Relaxed structures: I-43m Ca4Al6O13(100) on P42/mnm TiO2(100)

1 cell of Ca4Al6O13(100) on 6 of TiO2(100), with [001] along [001]; the film is strained by +4.5% and +1.0% in the plane and −3.5% along its normal. The learned potential PET-MAD placed the film on the substrate, for up to three pairs of terminations. DFT then relaxed up to 6 Å on each side of the interface, with the rest of the substrate held and the rest of the film rigid, and the same atoms of each slab alone.

The interface (30 Al, 20 Ca, 161 O and 48 Ti atoms), relaxed in r2SCAN+rVV10:
259
Lattice="8.8722 0 0 0 9.175 0 0 0 56" pbc="T T F"
O 2.956 1.715 7.522
O 5.913 1.715 7.522
O 8.87 1.715 7.522
O 2.956 6.302 7.522
O 5.913 6.302 7.522
O 8.87 6.302 7.522
Ti 1.475 2.211 8.497
Ti 4.433 2.211 8.497
Ti 7.39 2.211 8.497
Ti 1.475 6.798 8.497
Ti 4.433 6.798 8.497
Ti 7.39 6.798 8.497
O 0.003 3.413 9.279
O 2.96 3.413 9.279
O 5.918 3.413 9.279
O 0.003 8 9.279
O 2.96 8 9.279
O 5.918 8 9.279
O 1.48 1.005 9.865
O 4.437 1.005 9.865
O 7.394 1.005 9.865
O 1.48 5.592 9.865
O 4.437 5.592 9.865
O 7.394 5.592 9.865
Ti 2.948 4.555 10.739
Ti 5.905 4.555 10.739
Ti 8.863 4.555 10.739
Ti 2.948 9.142 10.739
Ti 5.905 9.142 10.739
Ti 8.863 9.142 10.739
O 1.478 3.74 11.634
O 4.436 3.74 11.634
O 7.393 3.74 11.634
O 1.478 8.327 11.634
O 4.436 8.327 11.634
O 7.393 8.327 11.634
O 0.001 1.45 12.148
O 2.958 1.45 12.148
O 5.915 1.45 12.148
O 0.001 6.037 12.148
O 2.958 6.037 12.148
O 5.915 6.037 12.148
Ti 1.479 2.294 13.052
Ti 4.436 2.294 13.052
Ti 7.394 2.294 13.052
Ti 1.479 6.881 13.052
Ti 4.436 6.881 13.052
Ti 7.394 6.881 13.052
O 0 3.192 13.95
O 2.957 3.192 13.95
O 5.915 3.192 13.95
O 0 7.779 13.95
O 2.957 7.779 13.95
O 5.915 7.779 13.95
O 1.479 0.898 14.448
O 4.436 0.898 14.448
O 7.394 0.898 14.448
O 1.479 5.485 14.448
O 4.436 5.485 14.448
O 7.394 5.485 14.448
Ti 0 0 15.346
Ti 2.957 0 15.346
Ti 5.915 0 15.346
Ti 0 4.588 15.346
Ti 2.957 4.588 15.346
Ti 5.915 4.588 15.346
O 1.479 3.689 16.244
O 4.436 3.689 16.244
O 7.394 3.689 16.244
O 1.479 8.277 16.244
O 4.436 8.277 16.244
O 7.394 8.277 16.244
O 0 1.396 16.742
O 2.957 1.396 16.742
O 5.915 1.396 16.742
O 0 5.983 16.742
O 2.957 5.983 16.742
O 5.915 5.983 16.742
Ti 1.479 2.294 17.64
Ti 4.436 2.294 17.64
Ti 7.394 2.294 17.64
Ti 1.479 6.881 17.64
Ti 4.436 6.881 17.64
Ti 7.394 6.881 17.64
O 0 3.192 18.538
O 2.957 3.192 18.538
O 5.915 3.192 18.538
O 0 7.779 18.538
O 2.957 7.779 18.538
O 5.915 7.779 18.538
O 1.479 0.898 19.035
O 4.436 0.898 19.035
O 7.394 0.898 19.035
O 1.479 5.485 19.035
O 4.436 5.485 19.035
O 7.394 5.485 19.035
Ti 0 0 19.933
Ti 2.957 0 19.933
Ti 5.915 0 19.933
Ti 0 4.588 19.933
Ti 2.957 4.588 19.933
Ti 5.915 4.588 19.933
O 1.471 3.727 20.819
O 4.447 3.728 20.836
O 7.391 3.721 20.838
O 1.483 8.298 20.83
O 4.434 8.296 20.83
O 7.393 8.309 20.827
O 8.871 1.413 21.34
O 2.962 6.004 21.347
O 5.93 6.024 21.345
O 8.853 6.02 21.334
O 2.984 1.409 21.368
O 5.898 1.403 21.37
Ti 7.389 2.219 22.146
Ti 1.459 6.822 22.192
Ti 4.455 6.831 22.203
Ti 1.553 2.352 22.273
Ti 4.375 2.356 22.336
Ti 7.394 6.841 22.289
O 0 3.239 23.117
O 2.96 3.29 23.057
O 5.92 3.263 23.129
O 2.947 7.845 23.108
O 0.004 7.891 23.107
O 5.925 7.907 23.129
O 1.399 5.671 23.642
O 1.526 1.051 23.663
O 7.377 1.08 23.698
O 4.507 5.711 23.669
O 7.402 5.665 23.691
O 4.387 1.09 23.864
Ti 2.933 9.049 24.424
Ti 8.857 9.152 24.413
Ti 0.041 4.423 24.5
Ti 5.916 4.473 24.506
Ti 5.96 9.098 24.501
Ti 2.937 5.088 24.81
O 1.537 3.941 25.426
O 4.425 4.007 25.454
O 7.402 3.955 25.456
O 7.428 8.629 25.504
O 1.441 8.728 25.515
O 4.476 8.48 25.551
O 2.854 6.417 25.907
Ca 3.197 2.533 26.733
Al 3.951 7.37 26.964
O 1.382 1.842 27.777
O 4.88 6.194 27.757
O 3.176 8.582 27.939
Ca 0.932 8.87 27.864
O 5.024 1.574 28.171
O 2.955 3.994 28.384
Al 4.181 5.125 28.948
Al 3.957 0.463 29.106
Al 5.943 2.562 29.233
Al 1.896 2.78 29.156
O 0.009 7.678 29.407
O 5.417 4.095 29.728
O 2.936 1.586 30.006
O 7.229 1.903 30.143
O 0.771 3.59 30.207
O 3.384 6.044 30.225
O 4.863 8.669 30.232
Ca 1.07 5.944 30.276
Ca 7.178 8.667 30.33
Al 4.089 7.364 31.143
Al 8.438 2.761 31.171
Ca 5.381 4.316 32.035
O 0.386 1.508 32.109
O 5.367 6.583 32.062
O 2.813 8.111 32.094
Ca 2.658 1.225 32.168
O 7.633 3.988 32.156
O 7.281 8.636 32.549
O 0.838 6.048 32.553
Al 8.526 0.447 33.3
O 4.058 2.755 33.304
Al 8.462 5.066 33.302
Al 1.811 7.313 33.303
Al 6.306 7.375 33.305
O 7.246 6.09 34.058
O 0.872 8.6 34.054
Ca 5.474 1.316 34.548
O 7.737 1.43 34.522
O 0.379 4.076 34.518
Ca 2.64 4.196 34.544
O 2.846 6.501 34.473
O 5.27 8.189 34.472
Al 8.494 2.755 35.405
Al 4.058 7.345 35.436
O 0.918 1.979 36.308
O 7.199 3.534 36.306
Ca 7.141 5.836 36.298
Ca 0.971 8.852 36.295
O 4.881 6.104 36.384
O 3.234 8.588 36.383
O 5.274 1.461 36.79
O 2.845 4.049 36.787
Al 4.026 0.478 37.539
Al 6.247 2.725 37.54
Al 1.87 2.787 37.542
Al 4.09 5.035 37.537
O 8.494 7.342 37.541
O 2.81 1.502 38.295
O 5.308 4.012 38.291
O 7.282 1.913 38.71
O 0.834 3.601 38.71
Ca 1.038 5.903 38.786
O 3.301 6.017 38.759
O 4.815 8.663 38.755
Ca 7.076 8.784 38.781
Al 4.057 7.342 39.642
Al 8.494 2.758 39.674
Ca 2.705 1.249 40.535
Ca 5.407 4.265 40.532
O 5.354 6.567 40.545
O 2.763 8.121 40.544
O 0.445 1.516 40.621
O 7.67 4.001 40.62
O 0.838 6.048 41.028
O 7.281 8.636 41.024
Al 8.526 0.447 41.774
O 4.058 2.755 41.778
Al 8.462 5.066 41.777
Al 1.811 7.313 41.778
Al 6.306 7.375 41.779
O 7.246 6.09 42.532
O 0.872 8.6 42.528
O 7.704 1.473 42.949
O 0.404 4.032 42.94
Ca 5.47 1.24 42.965
O 2.845 6.529 42.96
O 5.287 8.16 42.968
Ca 2.636 4.253 43.086
Al 8.539 2.728 43.852
Al 4.072 7.33 43.941
O 0.936 1.955 44.769
Ca 7.145 5.901 44.77
Ca 1.042 8.694 44.808
O 7.347 3.546 44.871
O 4.824 6.065 44.891
O 3.34 8.593 44.922
O 5.389 1.471 45.267
O 2.702 4.213 45.388
O 0.02 6.876 45.641
Al 6.066 2.941 45.809
Al 1.845 2.794 46.019
Al 4.154 0.49 46.075
Al 4.053 5.113 46.152
O 2.926 1.579 46.648
O 5.316 4.085 46.776
Ca 1.02 5.573 47.055
O 3.227 6.071 47.37
O 4.626 8.701 47.443
O 0.971 3.266 47.464
Al 3.305 7.713 47.853
O 1.855 8.375 48.432
Ca 1.84 1.386 48.498

The strained slab of I-43m Ca4Al6O13(100) alone (30 Al, 20 Ca and 65 O atoms), relaxed in r2SCAN+rVV10:
115
Lattice="8.8722 0 0 0 9.175 0 0 0 35.84" pbc="T T F"
Ca 1.711 4.133 6.979
O 1.868 6.297 7.016
Al 3.29 6.965 7.639
O 0.944 2.244 8.008
O 4.629 5.999 8.027
O 3.207 8.616 8.085
Ca 1.006 9.133 8.417
O 5.294 1.431 8.675
O 2.906 3.933 8.78
Al 4.03 0.412 9.297
Al 1.827 2.727 9.443
Al 4.158 4.993 9.365
Al 6.065 2.53 9.676
O 0.037 7.816 9.824
O 2.686 1.311 10.069
O 5.402 4.021 10.173
O 3.361 6.041 10.548
O 7.344 1.911 10.608
O 4.786 8.639 10.566
O 0.886 3.577 10.661
Ca 1.049 6.007 10.657
Ca 7.121 8.716 10.685
Al 4.068 7.34 11.501
Al 8.531 2.77 11.611
Ca 2.687 1.195 12.374
O 5.351 6.574 12.43
O 2.793 8.086 12.449
O 0.458 1.514 12.547
O 7.651 3.988 12.531
Ca 5.413 4.305 12.481
O 0.837 6.037 12.925
O 7.279 8.624 12.922
Al 8.524 0.436 13.672
O 4.057 2.743 13.676
Al 8.46 5.054 13.675
Al 1.809 7.301 13.675
Al 6.305 7.363 13.677
O 7.245 6.078 14.43
O 0.87 8.588 14.426
O 2.845 6.489 14.846
O 5.268 8.177 14.845
Ca 5.472 1.304 14.921
O 7.736 1.418 14.894
O 0.378 4.064 14.89
Ca 2.638 4.185 14.916
Al 8.492 2.743 15.777
Al 4.056 7.333 15.809
O 0.916 1.968 16.68
O 7.198 3.522 16.679
Ca 7.14 5.824 16.67
Ca 0.97 8.841 16.668
O 4.88 6.092 16.756
O 3.232 8.576 16.755
O 5.273 1.449 17.163
O 2.843 4.037 17.159
Al 4.024 0.467 17.912
Al 6.245 2.714 17.913
Al 1.869 2.775 17.914
Al 4.088 5.023 17.909
O 8.493 7.331 17.913
O 2.809 1.49 18.667
O 5.306 4.001 18.663
O 7.281 1.902 19.083
O 0.832 3.589 19.082
O 3.3 6.006 19.132
O 4.814 8.651 19.127
Ca 1.036 5.892 19.158
Ca 7.074 8.772 19.153
Al 8.492 2.746 20.046
Al 4.056 7.33 20.015
Ca 2.704 1.237 20.908
Ca 5.406 4.253 20.905
O 5.352 6.555 20.917
O 2.762 8.11 20.916
O 0.444 1.504 20.994
O 7.668 3.989 20.992
O 0.837 6.037 21.4
O 7.279 8.624 21.396
Al 8.524 0.436 22.146
Al 8.46 5.054 22.149
Al 1.809 7.301 22.15
O 4.057 2.743 22.151
Al 6.305 7.363 22.151
O 7.245 6.078 22.905
O 0.87 8.588 22.901
Ca 5.468 1.229 23.337
O 7.702 1.461 23.322
O 0.403 4.021 23.312
O 2.843 6.518 23.332
O 5.286 8.149 23.34
Ca 2.634 4.241 23.459
Al 8.538 2.716 24.224
Al 4.07 7.318 24.313
O 0.935 1.944 25.141
Ca 7.144 5.889 25.142
O 7.345 3.534 25.243
Ca 1.04 8.682 25.18
O 4.823 6.053 25.264
O 3.338 8.582 25.295
O 5.388 1.459 25.64
O 2.701 4.202 25.76
O 0.018 6.864 26.014
Al 6.065 2.929 26.181
Al 4.152 0.478 26.447
Al 1.844 2.783 26.391
Al 4.052 5.101 26.524
O 2.924 1.567 27.02
O 5.314 4.073 27.148
Ca 1.018 5.561 27.427
O 3.225 6.059 27.743
O 0.969 3.254 27.837
O 4.625 8.689 27.815
Al 3.303 7.701 28.225
O 1.854 8.363 28.804
Ca 1.839 1.374 28.87
